Relaxed structures from a DFT study of C2H6 adsorbed on Rh(111)

They can include metastable forms and reference structures, such as a clean host or a free molecule. Learned potentials proposed many of the starting structures, and made any amorphous part.

A slab (C2H6Rh64), relaxed in rev-vdW-DF2 with the first 32 atoms held:
72
Lattice="10.7803 0 0 -5.3901 9.336 0 0 0 25" pbc="T T F"
Rh 0 1.556 6
Rh 2.695 1.556 6
Rh 5.39 1.556 6
Rh 8.085 1.556 6
Rh -1.347 3.89 6
Rh 1.347 3.89 6
Rh 4.043 3.89 6
Rh 6.738 3.89 6
Rh -2.695 6.224 6
Rh 0 6.224 6
Rh 2.695 6.224 6
Rh 5.39 6.224 6
Rh -4.043 8.558 6
Rh -1.348 8.558 6
Rh 1.348 8.558 6
Rh 4.043 8.558 6
Rh 1.347 0.778 8.2
Rh 4.043 0.778 8.2
Rh 6.738 0.778 8.2
Rh 9.433 0.778 8.2
Rh 0 3.112 8.2
Rh 2.695 3.112 8.2
Rh 5.39 3.112 8.2
Rh 8.085 3.112 8.2
Rh -1.347 5.446 8.2
Rh 1.347 5.446 8.2
Rh 4.043 5.446 8.2
Rh 6.738 5.446 8.2
Rh -2.695 7.78 8.2
Rh 0 7.78 8.2
Rh 2.695 7.78 8.2
Rh 5.39 7.78 8.2
Rh 2.689 0.004 10.365
Rh 5.384 0.004 10.366
Rh 8.08 0.003 10.367
Rh 10.774 0.004 10.37
Rh 1.341 2.337 10.368
Rh 4.037 2.338 10.365
Rh 6.732 2.338 10.364
Rh 9.428 2.337 10.368
Rh -0.006 4.671 10.366
Rh 2.689 4.671 10.365
Rh 5.384 4.672 10.366
Rh 8.079 4.671 10.366
Rh -1.353 7.005 10.367
Rh 1.342 7.006 10.366
Rh 4.037 7.006 10.369
Rh 6.731 7.006 10.365
Rh -0.007 1.565 12.544
Rh 2.691 1.56 12.531
Rh 5.382 1.561 12.532
Rh 8.07 1.565 12.527
Rh -1.357 3.898 12.532
Rh 1.341 3.897 12.531
Rh 4.034 3.895 12.533
Rh 6.729 3.895 12.532
Rh -2.703 6.228 12.533
Rh -0.008 6.229 12.533
Rh 2.686 6.227 12.531
Rh 5.384 6.226 12.532
Rh -4.043 8.559 12.528
Rh -1.355 8.563 12.533
Rh 1.335 8.562 12.531
Rh 4.033 8.559 12.543
H -0.181 1.577 14.9
H 4.178 8.578 14.909
H 0.846 0.434 15.801
H 8.518 0.401 15.761
C -0.14 0.923 15.801
C 4.113 9.249 15.796
H -0.192 1.596 16.67
H 4.143 8.593 16.679

A slab (C2H6Rh64), relaxed in rev-vdW-DF2 with the first 32 atoms held:
72
Lattice="10.7803 0 0 -5.3901 9.336 0 0 0 25" pbc="T T F"
Rh 0 1.556 6
Rh 2.695 1.556 6
Rh 5.39 1.556 6
Rh 8.085 1.556 6
Rh -1.347 3.89 6
Rh 1.347 3.89 6
Rh 4.043 3.89 6
Rh 6.738 3.89 6
Rh -2.695 6.224 6
Rh 0 6.224 6
Rh 2.695 6.224 6
Rh 5.39 6.224 6
Rh -4.043 8.558 6
Rh -1.348 8.558 6
Rh 1.348 8.558 6
Rh 4.043 8.558 6
Rh 1.347 0.778 8.2
Rh 4.043 0.778 8.2
Rh 6.738 0.778 8.2
Rh 9.433 0.778 8.2
Rh 0 3.112 8.2
Rh 2.695 3.112 8.2
Rh 5.39 3.112 8.2
Rh 8.085 3.112 8.2
Rh -1.347 5.446 8.2
Rh 1.347 5.446 8.2
Rh 4.043 5.446 8.2
Rh 6.738 5.446 8.2
Rh -2.695 7.78 8.2
Rh 0 7.78 8.2
Rh 2.695 7.78 8.2
Rh 5.39 7.78 8.2
Rh 2.689 0.004 10.365
Rh 5.384 0.003 10.365
Rh 8.08 0.003 10.368
Rh 10.774 0.003 10.37
Rh 1.341 2.337 10.367
Rh 4.037 2.338 10.365
Rh 6.732 2.337 10.364
Rh 9.428 2.336 10.368
Rh -0.006 4.671 10.366
Rh 2.689 4.671 10.365
Rh 5.384 4.671 10.366
Rh 8.079 4.671 10.366
Rh -1.353 7.005 10.367
Rh 1.342 7.006 10.366
Rh 4.037 7.006 10.369
Rh 6.731 7.006 10.365
Rh -0.007 1.564 12.542
Rh 2.69 1.56 12.531
Rh 5.382 1.561 12.532
Rh 8.071 1.565 12.527
Rh -1.357 3.898 12.532
Rh 1.34 3.897 12.531
Rh 4.035 3.894 12.533
Rh 6.729 3.894 12.532
Rh -2.703 6.228 12.533
Rh -0.008 6.228 12.533
Rh 2.685 6.226 12.531
Rh 5.385 6.225 12.531
Rh -4.043 8.559 12.527
Rh -1.355 8.563 12.532
Rh 1.335 8.562 12.531
Rh 4.033 8.559 12.545
H 4.193 8.522 14.861
H -0.193 1.53 14.954
H 8.53 0.288 15.784
H 0.858 0.36 15.787
C -0.133 0.836 15.821
C 4.132 9.149 15.782
H 4.183 8.448 16.629
H -0.183 1.463 16.724

A slab (C2H6Rh64), relaxed in rev-vdW-DF2 with the first 32 atoms held:
72
Lattice="10.7803 0 0 -5.3901 9.336 0 0 0 25" pbc="T T F"
Rh 0 1.556 6
Rh 2.695 1.556 6
Rh 5.39 1.556 6
Rh 8.085 1.556 6
Rh -1.347 3.89 6
Rh 1.347 3.89 6
Rh 4.043 3.89 6
Rh 6.738 3.89 6
Rh -2.695 6.224 6
Rh 0 6.224 6
Rh 2.695 6.224 6
Rh 5.39 6.224 6
Rh -4.043 8.558 6
Rh -1.348 8.558 6
Rh 1.348 8.558 6
Rh 4.043 8.558 6
Rh 1.347 0.778 8.2
Rh 4.043 0.778 8.2
Rh 6.738 0.778 8.2
Rh 9.433 0.778 8.2
Rh 0 3.112 8.2
Rh 2.695 3.112 8.2
Rh 5.39 3.112 8.2
Rh 8.085 3.112 8.2
Rh -1.347 5.446 8.2
Rh 1.347 5.446 8.2
Rh 4.043 5.446 8.2
Rh 6.738 5.446 8.2
Rh -2.695 7.78 8.2
Rh 0 7.78 8.2
Rh 2.695 7.78 8.2
Rh 5.39 7.78 8.2
Rh 2.689 0.003 10.364
Rh 5.384 0.004 10.366
Rh 8.079 0.004 10.367
Rh 10.774 0.003 10.365
Rh 1.342 2.338 10.368
Rh 4.036 2.339 10.368
Rh 6.731 2.338 10.366
Rh 9.427 2.337 10.366
Rh -0.005 4.671 10.368
Rh 2.689 4.67 10.37
Rh 5.384 4.671 10.368
Rh 8.079 4.672 10.365
Rh -1.353 7.005 10.365
Rh 1.342 7.005 10.365
Rh 4.037 7.005 10.365
Rh 6.732 7.005 10.365
Rh -0.011 1.558 12.53
Rh 2.687 1.553 12.527
Rh 5.384 1.558 12.532
Rh 8.077 1.561 12.534
Rh -1.359 3.894 12.531
Rh 1.335 3.895 12.544
Rh 4.039 3.894 12.544
Rh 6.733 3.894 12.531
Rh -2.703 6.229 12.533
Rh -0.009 6.232 12.531
Rh 2.687 6.237 12.527
Rh 5.383 6.231 12.53
Rh -4.051 8.562 12.532
Rh -1.356 8.562 12.532
Rh 1.339 8.563 12.533
Rh 4.035 8.563 12.533
H 3.928 3.742 14.922
H 1.396 4.053 14.88
H 1.835 2.577 15.776
C 1.923 3.673 15.786
C 3.373 4.131 15.806
H 3.46 5.227 15.785
H 1.359 4.057 16.649
H 3.908 3.758 16.692

A slab (C2H6Rh64), relaxed in rev-vdW-DF2 with the first 32 atoms held:
72
Lattice="10.7803 0 0 -5.3901 9.336 0 0 0 25" pbc="T T F"
Rh 0 1.556 6
Rh 2.695 1.556 6
Rh 5.39 1.556 6
Rh 8.085 1.556 6
Rh -1.347 3.89 6
Rh 1.347 3.89 6
Rh 4.043 3.89 6
Rh 6.738 3.89 6
Rh -2.695 6.224 6
Rh 0 6.224 6
Rh 2.695 6.224 6
Rh 5.39 6.224 6
Rh -4.043 8.558 6
Rh -1.348 8.558 6
Rh 1.348 8.558 6
Rh 4.043 8.558 6
Rh 1.347 0.778 8.2
Rh 4.043 0.778 8.2
Rh 6.738 0.778 8.2
Rh 9.433 0.778 8.2
Rh 0 3.112 8.2
Rh 2.695 3.112 8.2
Rh 5.39 3.112 8.2
Rh 8.085 3.112 8.2
Rh -1.347 5.446 8.2
Rh 1.347 5.446 8.2
Rh 4.043 5.446 8.2
Rh 6.738 5.446 8.2
Rh -2.695 7.78 8.2
Rh 0 7.78 8.2
Rh 2.695 7.78 8.2
Rh 5.39 7.78 8.2
Rh 2.689 0.004 10.366
Rh 5.384 0.004 10.366
Rh 8.079 0.004 10.367
Rh 10.774 0.005 10.369
Rh 1.341 2.337 10.368
Rh 4.037 2.338 10.365
Rh 6.733 2.337 10.368
Rh 9.427 2.336 10.37
Rh -0.006 4.671 10.365
Rh 2.69 4.671 10.365
Rh 5.385 4.671 10.365
Rh 8.079 4.671 10.365
Rh -1.354 7.006 10.367
Rh 1.342 7.005 10.365
Rh 4.037 7.005 10.364
Rh 6.732 7.006 10.366
Rh -0.003 1.56 12.545
Rh 2.691 1.56 12.531
Rh 5.379 1.56 12.532
Rh 8.073 1.561 12.543
Rh -1.355 3.903 12.527
Rh 1.341 3.898 12.53
Rh 4.035 3.895 12.533
Rh 6.729 3.898 12.532
Rh -2.703 6.229 12.533
Rh -0.008 6.229 12.533
Rh 2.687 6.229 12.532
Rh 5.382 6.228 12.532
Rh -4.048 8.559 12.532
Rh -1.355 8.562 12.534
Rh 1.337 8.56 12.53
Rh 4.035 8.555 12.527
H -0.082 1.4 14.892
H 8.166 1.711 14.912
H 8.627 0.234 15.793
C 8.714 1.33 15.804
C -0.616 1.788 15.79
H -0.528 2.884 15.771
H -0.059 1.412 16.662
H 8.172 1.712 16.682

A slab (C2H6Rh64), relaxed in rev-vdW-DF2 with the first 32 atoms held:
72
Lattice="10.7803 0 0 -5.3901 9.336 0 0 0 25" pbc="T T F"
Rh 0 1.556 6
Rh 2.695 1.556 6
Rh 5.39 1.556 6
Rh 8.085 1.556 6
Rh -1.347 3.89 6
Rh 1.347 3.89 6
Rh 4.043 3.89 6
Rh 6.738 3.89 6
Rh -2.695 6.224 6
Rh 0 6.224 6
Rh 2.695 6.224 6
Rh 5.39 6.224 6
Rh -4.043 8.558 6
Rh -1.348 8.558 6
Rh 1.348 8.558 6
Rh 4.043 8.558 6
Rh 1.347 0.778 8.2
Rh 4.043 0.778 8.2
Rh 6.738 0.778 8.2
Rh 9.433 0.778 8.2
Rh 0 3.112 8.2
Rh 2.695 3.112 8.2
Rh 5.39 3.112 8.2
Rh 8.085 3.112 8.2
Rh -1.347 5.446 8.2
Rh 1.347 5.446 8.2
Rh 4.043 5.446 8.2
Rh 6.738 5.446 8.2
Rh -2.695 7.78 8.2
Rh 0 7.78 8.2
Rh 2.695 7.78 8.2
Rh 5.39 7.78 8.2
Rh 2.689 0.004 10.366
Rh 5.384 0.004 10.367
Rh 8.08 0.003 10.365
Rh 10.774 0.004 10.368
Rh 1.34 2.337 10.369
Rh 4.037 2.337 10.366
Rh 6.732 2.337 10.365
Rh 9.428 2.338 10.37
Rh -0.007 4.671 10.368
Rh 2.69 4.672 10.364
Rh 5.385 4.671 10.365
Rh 8.08 4.671 10.368
Rh -1.353 7.005 10.366
Rh 1.342 7.006 10.365
Rh 4.037 7.005 10.365
Rh 6.732 7.005 10.365
Rh -0.005 1.557 12.544
Rh 2.691 1.56 12.532
Rh 5.381 1.561 12.533
Rh 8.07 1.556 12.527
Rh -1.358 3.898 12.544
Rh 1.346 3.898 12.527
Rh 4.035 3.895 12.532
Rh 6.726 3.894 12.531
Rh -2.704 6.232 12.531
Rh -0.007 6.232 12.53
Rh 2.687 6.229 12.532
Rh 5.382 6.229 12.533
Rh -4.049 8.56 12.531
Rh -1.355 8.563 12.534
Rh 1.339 8.562 12.533
Rh 4.033 8.56 12.53
H 0.074 1.722 14.915
H -1.457 3.762 14.888
H 9.332 1.379 15.774
C -0.541 2.001 15.8
C -0.867 3.486 15.793
H 0.04 4.109 15.789
H 0.048 1.715 16.685
H -1.482 3.776 16.657
